Relaxed structures from a DFT study of CH2C(OH)CHCO adsorbed on Ru(0001)

They can include metastable forms and reference structures, such as a clean host or a free molecule. Learned potentials proposed many of the starting structures, and made any amorphous part.

A slab (C4H4O2Ru64), relaxed in rev-vdW-DF2 with the first 32 atoms held:
74
Lattice="10.8425 0 0 -5.4212 9.3898 0 0 0 22.5" pbc="T T F"
Ru 0 1.565 6
Ru 2.711 1.565 6
Ru 5.421 1.565 6
Ru 8.132 1.565 6
Ru -1.355 3.912 6
Ru 1.355 3.912 6
Ru 4.066 3.912 6
Ru 6.777 3.912 6
Ru -2.711 6.26 6
Ru 0 6.26 6
Ru 2.711 6.26 6
Ru 5.421 6.26 6
Ru -4.066 8.607 6
Ru -1.355 8.607 6
Ru 1.355 8.607 6
Ru 4.066 8.607 6
Ru 1.355 0.783 8.138
Ru 4.066 0.783 8.138
Ru 6.777 0.783 8.138
Ru 9.487 0.783 8.138
Ru 0 3.13 8.138
Ru 2.711 3.13 8.138
Ru 5.421 3.13 8.138
Ru 8.132 3.13 8.138
Ru -1.355 5.477 8.138
Ru 1.355 5.477 8.138
Ru 4.066 5.477 8.138
Ru 6.777 5.477 8.138
Ru -2.711 7.825 8.138
Ru 0 7.825 8.138
Ru 2.711 7.825 8.138
Ru 5.421 7.825 8.138
Ru 1.366 3.904 10.25
Ru 0.011 6.248 10.249
Ru 0.009 1.557 10.274
Ru 2.725 1.56 10.274
Ru 5.427 1.564 10.279
Ru 8.141 1.563 10.272
Ru -1.352 3.911 10.274
Ru 4.074 3.907 10.278
Ru 6.785 3.909 10.261
Ru -2.706 6.25 10.266
Ru 2.713 6.257 10.271
Ru 5.43 6.255 10.267
Ru -4.058 8.601 10.278
Ru -1.351 8.609 10.258
Ru 1.363 8.605 10.254
Ru 4.074 8.608 10.263
Ru 1.37 0.768 12.332
Ru 4.046 0.794 12.326
Ru 9.533 0.814 12.315
Ru 0.001 3.089 12.321
Ru 2.716 3.141 12.331
Ru 5.426 3.141 12.332
Ru 8.128 3.122 12.326
Ru 4.071 5.44 12.328
Ru 6.767 5.473 12.329
Ru -2.727 7.836 12.319
Ru 0.001 7.842 12.331
Ru 5.452 7.834 12.321
Ru 6.786 0.804 12.351
Ru -1.363 5.443 12.365
Ru 1.39 5.466 12.393
Ru 2.771 7.812 12.415
C 0.295 6.238 13.976
O -0.758 5.549 14.352
C 1.755 8.26 14.449
C 0.464 7.583 14.467
O 6.996 0.267 14.599
C 3.039 7.693 14.612
H 7.853 0.686 14.831
H 3.088 6.657 14.954
H 3.853 8.334 14.962
H -0.29 7.982 15.156

A slab (C4H4O2Ru64), relaxed in rev-vdW-DF2 with the first 32 atoms held:
74
Lattice="10.8425 0 0 -5.4212 9.3898 0 0 0 22.5" pbc="T T F"
Ru 0 1.565 6
Ru 2.711 1.565 6
Ru 5.421 1.565 6
Ru 8.132 1.565 6
Ru -1.355 3.912 6
Ru 1.355 3.912 6
Ru 4.066 3.912 6
Ru 6.777 3.912 6
Ru -2.711 6.26 6
Ru 0 6.26 6
Ru 2.711 6.26 6
Ru 5.421 6.26 6
Ru -4.066 8.607 6
Ru -1.355 8.607 6
Ru 1.355 8.607 6
Ru 4.066 8.607 6
Ru 1.355 0.783 8.138
Ru 4.066 0.783 8.138
Ru 6.777 0.783 8.138
Ru 9.487 0.783 8.138
Ru 0 3.13 8.138
Ru 2.711 3.13 8.138
Ru 5.421 3.13 8.138
Ru 8.132 3.13 8.138
Ru -1.355 5.477 8.138
Ru 1.355 5.477 8.138
Ru 4.066 5.477 8.138
Ru 6.777 5.477 8.138
Ru -2.711 7.825 8.138
Ru 0 7.825 8.138
Ru 2.711 7.825 8.138
Ru 5.421 7.825 8.138
Ru 0.011 1.567 10.257
Ru 2.716 1.563 10.276
Ru 5.429 1.562 10.259
Ru 8.138 1.563 10.275
Ru -1.349 3.903 10.261
Ru 1.362 3.895 10.271
Ru 4.074 3.906 10.267
Ru 6.779 3.904 10.265
Ru -2.705 6.264 10.257
Ru 0.007 6.261 10.261
Ru 2.735 6.27 10.257
Ru 5.428 6.253 10.274
Ru -4.061 8.605 10.275
Ru -1.343 8.6 10.265
Ru 1.352 8.602 10.274
Ru 4.075 8.602 10.279
Ru 9.488 0.749 12.323
Ru 1.358 0.796 12.331
Ru 4.064 0.792 12.327
Ru 6.765 0.775 12.323
Ru 2.72 3.096 12.333
Ru 5.404 3.126 12.33
Ru 1.425 5.477 12.309
Ru 4.093 5.477 12.319
Ru 6.754 5.495 12.316
Ru -2.738 7.845 12.317
Ru 5.434 7.807 12.335
Ru 2.751 7.851 12.316
Ru 0.031 3.127 12.429
Ru 8.117 3.08 12.359
Ru -1.376 5.491 12.351
Ru 0.004 7.823 12.403
C -1.147 3.872 14.005
O 8.692 3.096 14.355
C -1.187 5.239 14.513
O 1.215 5.519 14.526
C -0.048 6.112 14.489
H 1.094 4.535 14.604
C -0.047 7.535 14.606
H -0.991 7.968 14.949
H -2.062 5.545 15.094
H 0.846 7.967 15.067

A slab (C4H4O2Ru64), relaxed in rev-vdW-DF2 with the first 32 atoms held:
74
Lattice="10.8425 0 0 -5.4212 9.3898 0 0 0 22.5" pbc="T T F"
Ru 0 1.565 6
Ru 2.711 1.565 6
Ru 5.421 1.565 6
Ru 8.132 1.565 6
Ru -1.355 3.912 6
Ru 1.355 3.912 6
Ru 4.066 3.912 6
Ru 6.777 3.912 6
Ru -2.711 6.26 6
Ru 0 6.26 6
Ru 2.711 6.26 6
Ru 5.421 6.26 6
Ru -4.066 8.607 6
Ru -1.355 8.607 6
Ru 1.355 8.607 6
Ru 4.066 8.607 6
Ru 1.355 0.783 8.138
Ru 4.066 0.783 8.138
Ru 6.777 0.783 8.138
Ru 9.487 0.783 8.138
Ru 0 3.13 8.138
Ru 2.711 3.13 8.138
Ru 5.421 3.13 8.138
Ru 8.132 3.13 8.138
Ru -1.355 5.477 8.138
Ru 1.355 5.477 8.138
Ru 4.066 5.477 8.138
Ru 6.777 5.477 8.138
Ru -2.711 7.825 8.138
Ru 0 7.825 8.138
Ru 2.711 7.825 8.138
Ru 5.421 7.825 8.138
Ru 5.441 1.566 10.239
Ru 0.004 1.566 10.259
Ru 2.72 1.554 10.273
Ru 8.141 1.561 10.275
Ru -1.344 3.906 10.276
Ru 1.35 3.914 10.268
Ru 4.075 3.913 10.271
Ru 6.783 3.905 10.283
Ru -2.706 6.249 10.255
Ru 0.007 6.26 10.278
Ru 2.716 6.255 10.26
Ru 5.426 6.259 10.271
Ru -4.055 8.602 10.254
Ru -1.347 8.605 10.263
Ru 1.359 8.607 10.268
Ru 4.071 8.601 10.266
Ru 6.803 0.77 12.322
Ru 9.462 0.796 12.319
Ru -0.012 3.141 12.33
Ru 5.449 3.142 12.329
Ru 8.154 3.123 12.332
Ru 6.773 5.437 12.324
Ru -1.351 5.482 12.333
Ru 1.351 5.489 12.332
Ru 4.058 5.488 12.321
Ru 0.003 7.808 12.333
Ru 2.695 7.821 12.325
Ru 1.362 0.791 12.366
Ru 4.059 0.816 12.405
Ru 2.724 3.161 12.351
Ru -2.675 7.801 12.389
Ru 5.41 7.793 12.361
C -3.785 8.528 13.981
C 3.797 2.188 14.18
H 2.925 2.926 14.295
O 5.974 7.9 14.359
C 1.964 0.454 14.467
C 3.402 0.834 14.493
H 4.683 2.577 14.706
H 1.309 0.895 15.236
O 4.258 0.151 15.332
H -1.444 8.603 15.347

A slab (C4H4O2Ru64), relaxed in rev-vdW-DF2 with the first 32 atoms held:
74
Lattice="10.8425 0 0 -5.4212 9.3898 0 0 0 22.5" pbc="T T F"
Ru 0 1.565 6
Ru 2.711 1.565 6
Ru 5.421 1.565 6
Ru 8.132 1.565 6
Ru -1.355 3.912 6
Ru 1.355 3.912 6
Ru 4.066 3.912 6
Ru 6.777 3.912 6
Ru -2.711 6.26 6
Ru 0 6.26 6
Ru 2.711 6.26 6
Ru 5.421 6.26 6
Ru -4.066 8.607 6
Ru -1.355 8.607 6
Ru 1.355 8.607 6
Ru 4.066 8.607 6
Ru 1.355 0.783 8.138
Ru 4.066 0.783 8.138
Ru 6.777 0.783 8.138
Ru 9.487 0.783 8.138
Ru 0 3.13 8.138
Ru 2.711 3.13 8.138
Ru 5.421 3.13 8.138
Ru 8.132 3.13 8.138
Ru -1.355 5.477 8.138
Ru 1.355 5.477 8.138
Ru 4.066 5.477 8.138
Ru 6.777 5.477 8.138
Ru -2.711 7.825 8.138
Ru 0 7.825 8.138
Ru 2.711 7.825 8.138
Ru 5.421 7.825 8.138
Ru 0.003 1.558 10.245
Ru 2.723 6.274 10.247
Ru 2.716 1.565 10.28
Ru 5.431 1.561 10.269
Ru 8.144 1.562 10.283
Ru -1.339 3.896 10.273
Ru 1.353 3.896 10.264
Ru 4.074 3.909 10.268
Ru 6.789 3.908 10.268
Ru -2.715 6.27 10.261
Ru -0.004 6.263 10.254
Ru 5.429 6.255 10.269
Ru -4.054 8.606 10.283
Ru -1.354 8.608 10.275
Ru 1.366 8.604 10.275
Ru 4.065 8.607 10.277
Ru 1.352 0.805 12.332
Ru 4.066 0.797 12.327
Ru 6.776 0.811 12.33
Ru 9.509 0.821 12.334
Ru 2.748 3.094 12.325
Ru 5.429 3.131 12.335
Ru 8.11 3.094 12.335
Ru -1.407 5.468 12.318
Ru 1.41 5.457 12.313
Ru 4.109 5.463 12.308
Ru 6.758 5.487 12.321
Ru -2.743 7.85 12.329
Ru 5.443 7.821 12.324
Ru -0.016 7.852 12.349
Ru 2.732 7.819 12.392
Ru 0.02 3.161 12.465
C 0.068 4.56 14.026
O -1.059 5.183 14.376
C 1.318 5.23 14.446
C 1.378 6.675 14.51
O 0.181 7.375 14.552
C 2.562 7.482 14.578
H -0.539 6.648 14.665
H 2.166 4.652 14.818
H 3.46 6.943 14.9
H 2.428 8.449 15.072

A slab (C4H4O2Ru64), relaxed in rev-vdW-DF2 with the first 32 atoms held:
74
Lattice="10.8425 0 0 -5.4212 9.3898 0 0 0 22.5" pbc="T T F"
Ru 0 1.565 6
Ru 2.711 1.565 6
Ru 5.421 1.565 6
Ru 8.132 1.565 6
Ru -1.355 3.912 6
Ru 1.355 3.912 6
Ru 4.066 3.912 6
Ru 6.777 3.912 6
Ru -2.711 6.26 6
Ru 0 6.26 6
Ru 2.711 6.26 6
Ru 5.421 6.26 6
Ru -4.066 8.607 6
Ru -1.355 8.607 6
Ru 1.355 8.607 6
Ru 4.066 8.607 6
Ru 1.355 0.783 8.138
Ru 4.066 0.783 8.138
Ru 6.777 0.783 8.138
Ru 9.487 0.783 8.138
Ru 0 3.13 8.138
Ru 2.711 3.13 8.138
Ru 5.421 3.13 8.138
Ru 8.132 3.13 8.138
Ru -1.355 5.477 8.138
Ru 1.355 5.477 8.138
Ru 4.066 5.477 8.138
Ru 6.777 5.477 8.138
Ru -2.711 7.825 8.138
Ru 0 7.825 8.138
Ru 2.711 7.825 8.138
Ru 5.421 7.825 8.138
Ru 0.003 1.548 10.257
Ru 2.717 1.555 10.267
Ru 5.428 1.557 10.271
Ru 8.137 1.559 10.271
Ru -1.346 3.916 10.262
Ru 1.365 3.92 10.252
Ru 4.077 3.917 10.261
Ru 6.785 3.906 10.265
Ru -2.712 6.258 10.274
Ru 0.017 6.259 10.265
Ru 2.704 6.262 10.268
Ru 5.43 6.263 10.282
Ru -4.058 8.608 10.267
Ru -1.346 8.604 10.269
Ru 1.362 8.6 10.268
Ru 4.07 8.601 10.28
Ru 4.097 0.763 12.322
Ru 6.768 0.783 12.335
Ru -0.031 3.135 12.334
Ru 2.779 3.148 12.321
Ru 5.458 3.128 12.319
Ru 8.103 3.145 12.313
Ru -1.385 5.5 12.32
Ru 4.103 5.498 12.325
Ru 6.786 5.471 12.329
Ru -2.699 7.815 12.323
Ru 0.011 7.814 12.343
Ru 2.694 7.807 12.339
Ru 5.427 7.811 12.327
Ru 1.363 0.775 12.373
Ru 9.456 0.76 12.35
Ru 1.342 5.499 12.449
C 1.4 4.098 13.992
O 2.57 3.623 14.336
C 0.187 3.39 14.463
C 1.257 1.024 14.556
C 0.164 1.955 14.584
H 9.055 2 14.723
O 9.787 1.347 14.825
H 2.213 1.425 14.895
H -0.636 3.966 14.893
H 0.995 0.051 14.986
